Relaxed structures from a DFT study of CH3C(CH3)O adsorbed on Cu(111)

They can include metastable forms and reference structures, such as a clean host or a free molecule. Learned potentials proposed many of the starting structures, and made any amorphous part.

A slab (C3Cu64H6O), relaxed in rev-vdW-DF2 with the first 32 atoms held:
74
Lattice="10.2041 0 0 -5.102 8.837 0 0 0 25" pbc="T T F"
Cu 1.276 0.736 6
Cu 3.826 0.736 6
Cu 6.378 0.736 6
Cu 8.929 0.736 6
Cu 0 2.946 6
Cu 2.551 2.946 6
Cu 5.102 2.946 6
Cu 7.653 2.946 6
Cu -1.276 5.155 6
Cu 1.275 5.155 6
Cu 3.826 5.155 6
Cu 6.378 5.155 6
Cu -2.551 7.364 6
Cu 0 7.364 6
Cu 2.551 7.364 6
Cu 5.102 7.364 6
Cu 0 0 8.083
Cu 2.551 0 8.083
Cu 5.102 0 8.083
Cu 7.653 0 8.083
Cu -1.276 2.209 8.083
Cu 1.275 2.209 8.083
Cu 3.826 2.209 8.083
Cu 6.378 2.209 8.083
Cu -2.551 4.418 8.083
Cu 0 4.418 8.083
Cu 2.551 4.418 8.083
Cu 5.102 4.418 8.083
Cu -3.827 6.628 8.083
Cu -1.276 6.628 8.083
Cu 1.276 6.628 8.083
Cu 3.826 6.628 8.083
Cu -0.032 1.488 10.14
Cu 2.516 1.49 10.142
Cu 5.067 1.491 10.148
Cu 7.619 1.492 10.149
Cu -1.311 3.701 10.141
Cu 3.794 3.7 10.143
Cu 6.342 3.702 10.147
Cu -2.587 5.913 10.14
Cu 5.069 5.912 10.143
Cu -3.859 8.12 10.146
Cu -1.312 8.119 10.142
Cu 1.241 8.12 10.147
Cu 3.795 8.118 10.143
Cu 1.243 3.72 10.173
Cu -0.019 5.902 10.177
Cu 2.504 5.904 10.177
Cu 1.235 0.757 12.21
Cu 3.783 0.759 12.213
Cu 6.334 0.765 12.214
Cu 8.889 0.76 12.212
Cu -0.053 2.95 12.177
Cu 2.523 2.95 12.192
Cu 5.064 2.965 12.212
Cu 7.606 2.967 12.209
Cu -1.342 5.176 12.189
Cu 3.811 5.171 12.19
Cu 6.337 5.178 12.213
Cu -2.595 7.388 12.209
Cu -0.053 7.408 12.193
Cu 2.52 7.412 12.187
Cu 5.064 7.388 12.208
Cu 1.224 5.165 12.333
O 1.448 5.438 14.413
H 0.507 2.946 14.841
H -0.845 4.073 14.899
C 0.071 3.77 15.435
C 1.03 4.919 15.454
H -0.187 3.409 16.438
H 2.181 6.29 16.641
C 1.491 5.451 16.779
H 1.981 4.646 17.349
H 0.619 5.769 17.373

A slab (C3Cu64H6O), relaxed in rev-vdW-DF2 with the first 32 atoms held:
74
Lattice="10.2041 0 0 -5.102 8.837 0 0 0 25" pbc="T T F"
Cu 1.276 0.736 6
Cu 3.826 0.736 6
Cu 6.378 0.736 6
Cu 8.929 0.736 6
Cu 0 2.946 6
Cu 2.551 2.946 6
Cu 5.102 2.946 6
Cu 7.653 2.946 6
Cu -1.276 5.155 6
Cu 1.275 5.155 6
Cu 3.826 5.155 6
Cu 6.378 5.155 6
Cu -2.551 7.364 6
Cu 0 7.364 6
Cu 2.551 7.364 6
Cu 5.102 7.364 6
Cu 0 0 8.083
Cu 2.551 0 8.083
Cu 5.102 0 8.083
Cu 7.653 0 8.083
Cu -1.276 2.209 8.083
Cu 1.275 2.209 8.083
Cu 3.826 2.209 8.083
Cu 6.378 2.209 8.083
Cu -2.551 4.418 8.083
Cu 0 4.418 8.083
Cu 2.551 4.418 8.083
Cu 5.102 4.418 8.083
Cu -3.827 6.628 8.083
Cu -1.276 6.628 8.083
Cu 1.276 6.628 8.083
Cu 3.826 6.628 8.083
Cu -0.033 1.491 10.145
Cu 2.514 1.492 10.142
Cu 5.068 1.492 10.147
Cu 7.623 1.491 10.143
Cu -1.307 3.698 10.14
Cu 1.241 3.7 10.141
Cu 3.792 3.701 10.148
Cu 6.344 3.702 10.15
Cu -2.587 5.911 10.141
Cu 2.52 5.91 10.143
Cu 5.068 5.911 10.149
Cu -3.862 8.123 10.141
Cu 3.794 8.121 10.144
Cu -0.033 5.929 10.172
Cu -1.295 8.112 10.177
Cu 1.228 8.113 10.178
Cu 1.232 0.76 12.208
Cu 3.773 0.784 12.188
Cu 6.349 0.784 12.186
Cu 8.892 0.76 12.209
Cu -0.039 2.965 12.204
Cu 2.508 2.97 12.214
Cu 5.06 2.975 12.213
Cu 7.614 2.97 12.212
Cu -1.331 5.161 12.177
Cu 1.25 5.16 12.189
Cu 3.79 5.176 12.214
Cu 6.332 5.177 12.214
Cu -2.616 7.383 12.19
Cu 2.533 7.381 12.194
Cu 5.062 7.388 12.214
Cu -0.043 7.372 12.331
O -0.038 7.752 14.408
H 0.124 5.128 14.903
H -1.588 5.544 14.861
C -0.658 5.688 15.444
C -0.322 7.146 15.447
H -0.794 5.276 16.451
H 4.989 0.111 16.597
C -0.355 7.891 16.749
H -1.355 7.792 17.202
H 0.355 7.435 17.457

A slab (C3Cu64H6O), relaxed in rev-vdW-DF2 with the first 32 atoms held:
74
Lattice="10.2041 0 0 -5.102 8.837 0 0 0 25" pbc="T T F"
Cu 1.276 0.736 6
Cu 3.826 0.736 6
Cu 6.378 0.736 6
Cu 8.929 0.736 6
Cu 0 2.946 6
Cu 2.551 2.946 6
Cu 5.102 2.946 6
Cu 7.653 2.946 6
Cu -1.276 5.155 6
Cu 1.275 5.155 6
Cu 3.826 5.155 6
Cu 6.378 5.155 6
Cu -2.551 7.364 6
Cu 0 7.364 6
Cu 2.551 7.364 6
Cu 5.102 7.364 6
Cu 0 0 8.083
Cu 2.551 0 8.083
Cu 5.102 0 8.083
Cu 7.653 0 8.083
Cu -1.276 2.209 8.083
Cu 1.275 2.209 8.083
Cu 3.826 2.209 8.083
Cu 6.378 2.209 8.083
Cu -2.551 4.418 8.083
Cu 0 4.418 8.083
Cu 2.551 4.418 8.083
Cu 5.102 4.418 8.083
Cu -3.827 6.628 8.083
Cu -1.276 6.628 8.083
Cu 1.276 6.628 8.083
Cu 3.826 6.628 8.083
Cu -0.032 1.494 10.141
Cu 2.517 1.494 10.138
Cu -1.306 3.702 10.144
Cu 1.24 3.703 10.145
Cu 3.791 3.701 10.138
Cu 6.346 3.703 10.142
Cu -0.033 5.908 10.144
Cu 2.517 5.909 10.141
Cu 5.069 5.91 10.148
Cu -3.859 8.12 10.148
Cu -1.309 8.117 10.142
Cu 3.793 8.12 10.145
Cu 5.084 1.484 10.171
Cu 7.605 1.485 10.177
Cu -2.585 5.911 10.152
Cu 1.241 8.136 10.177
Cu 1.238 0.761 12.213
Cu 3.762 0.754 12.182
Cu 8.916 0.759 12.187
Cu -0.038 2.971 12.209
Cu 2.508 2.971 12.199
Cu 5.055 2.993 12.182
Cu 7.619 2.99 12.193
Cu -1.316 5.179 12.216
Cu 1.235 5.176 12.209
Cu 3.786 5.176 12.213
Cu 6.336 5.182 12.216
Cu -2.595 7.387 12.216
Cu -0.055 7.372 12.193
Cu 2.525 7.364 12.187
Cu 5.068 7.384 12.21
Cu 6.326 0.766 12.331
O 6.644 0.597 14.409
H 4.011 1.012 14.856
H 4.842 2.565 14.865
C 6.055 0.913 15.45
C 4.737 1.619 15.428
H 4.342 1.825 16.43
H 7.631 0.065 16.637
C 6.676 0.583 16.775
H 6.826 1.509 17.353
H 0.882 8.794 17.362

A slab (C3Cu64H6O), relaxed in rev-vdW-DF2 with the first 32 atoms held:
74
Lattice="10.2041 0 0 -5.102 8.837 0 0 0 25" pbc="T T F"
Cu 1.276 0.736 6
Cu 3.826 0.736 6
Cu 6.378 0.736 6
Cu 8.929 0.736 6
Cu 0 2.946 6
Cu 2.551 2.946 6
Cu 5.102 2.946 6
Cu 7.653 2.946 6
Cu -1.276 5.155 6
Cu 1.275 5.155 6
Cu 3.826 5.155 6
Cu 6.378 5.155 6
Cu -2.551 7.364 6
Cu 0 7.364 6
Cu 2.551 7.364 6
Cu 5.102 7.364 6
Cu 0 0 8.083
Cu 2.551 0 8.083
Cu 5.102 0 8.083
Cu 7.653 0 8.083
Cu -1.276 2.209 8.083
Cu 1.275 2.209 8.083
Cu 3.826 2.209 8.083
Cu 6.378 2.209 8.083
Cu -2.551 4.418 8.083
Cu 0 4.418 8.083
Cu 2.551 4.418 8.083
Cu 5.102 4.418 8.083
Cu -3.827 6.628 8.083
Cu -1.276 6.628 8.083
Cu 1.276 6.628 8.083
Cu 3.826 6.628 8.083
Cu -0.033 1.492 10.148
Cu 2.518 1.49 10.142
Cu 7.62 1.492 10.146
Cu -1.308 3.704 10.141
Cu 1.241 3.704 10.138
Cu -2.582 5.912 10.144
Cu -0.035 5.912 10.145
Cu 2.515 5.911 10.138
Cu 5.07 5.913 10.141
Cu -1.308 8.118 10.145
Cu 1.241 8.118 10.142
Cu 3.793 8.12 10.148
Cu 5.068 1.509 10.178
Cu 3.809 3.694 10.171
Cu 6.331 3.695 10.177
Cu -3.861 8.12 10.151
Cu 3.773 0.745 12.196
Cu 6.35 0.738 12.189
Cu 1.232 0.759 12.214
Cu 8.894 0.756 12.21
Cu -0.038 2.97 12.211
Cu 2.488 2.964 12.18
Cu 7.642 2.967 12.186
Cu -1.313 5.18 12.208
Cu 1.233 5.181 12.201
Cu 3.778 5.203 12.183
Cu 6.343 5.202 12.19
Cu -2.591 7.388 12.215
Cu -0.04 7.385 12.21
Cu 2.51 7.386 12.214
Cu 5.06 7.392 12.216
Cu 5.049 2.971 12.33
O 5.426 2.972 14.408
H 2.809 2.743 14.864
H 3.169 4.469 14.874
C 4.806 3.239 15.444
C 3.338 3.528 15.432
H 2.911 3.622 16.438
H 6.609 3.096 16.601
C 5.543 3.3 16.749
H 5.406 4.296 17.2
H 5.11 2.574 17.456

A slab (C3Cu64H6O), relaxed in rev-vdW-DF2 with the first 32 atoms held:
74
Lattice="10.2041 0 0 -5.102 8.837 0 0 0 25" pbc="T T F"
Cu 1.276 0.736 6
Cu 3.826 0.736 6
Cu 6.378 0.736 6
Cu 8.929 0.736 6
Cu 0 2.946 6
Cu 2.551 2.946 6
Cu 5.102 2.946 6
Cu 7.653 2.946 6
Cu -1.276 5.155 6
Cu 1.275 5.155 6
Cu 3.826 5.155 6
Cu 6.378 5.155 6
Cu -2.551 7.364 6
Cu 0 7.364 6
Cu 2.551 7.364 6
Cu 5.102 7.364 6
Cu 0 0 8.083
Cu 2.551 0 8.083
Cu 5.102 0 8.083
Cu 7.653 0 8.083
Cu -1.276 2.209 8.083
Cu 1.275 2.209 8.083
Cu 3.826 2.209 8.083
Cu 6.378 2.209 8.083
Cu -2.551 4.418 8.083
Cu 0 4.418 8.083
Cu 2.551 4.418 8.083
Cu 5.102 4.418 8.083
Cu -3.827 6.628 8.083
Cu -1.276 6.628 8.083
Cu 1.276 6.628 8.083
Cu 3.826 6.628 8.083
Cu -0.032 1.492 10.145
Cu 2.518 1.493 10.148
Cu 5.067 1.491 10.144
Cu 1.243 3.703 10.143
Cu 3.792 3.704 10.14
Cu -2.584 5.912 10.141
Cu -0.03 5.911 10.143
Cu 2.517 5.909 10.146
Cu 5.065 5.91 10.138
Cu -3.861 8.12 10.147
Cu -1.308 8.121 10.149
Cu 1.244 8.117 10.144
Cu 3.791 8.118 10.141
Cu 7.619 1.506 10.177
Cu -1.324 3.693 10.177
Cu 6.359 3.691 10.173
Cu 6.32 0.74 12.188
Cu 8.906 0.736 12.186
Cu 1.24 0.757 12.211
Cu 3.781 0.759 12.215
Cu -0.017 2.969 12.193
Cu 2.511 2.97 12.213
Cu 5.039 2.966 12.191
Cu -1.306 5.198 12.189
Cu 1.238 5.179 12.212
Cu 3.784 5.179 12.208
Cu 6.326 5.199 12.179
Cu -2.592 7.393 12.208
Cu -0.041 7.386 12.214
Cu 2.511 7.384 12.208
Cu 5.062 7.385 12.211
Cu 7.61 2.983 12.33
O 7.689 2.621 14.408
H 6.037 4.726 14.85
H -2.494 5.273 14.9
C 6.97 4.656 15.44
C 7.429 3.232 15.451
H 6.803 5.062 16.445
H 7.895 1.493 16.623
C 7.568 2.528 16.769
H 6.603 2.551 17.303
H 8.288 3.069 17.403
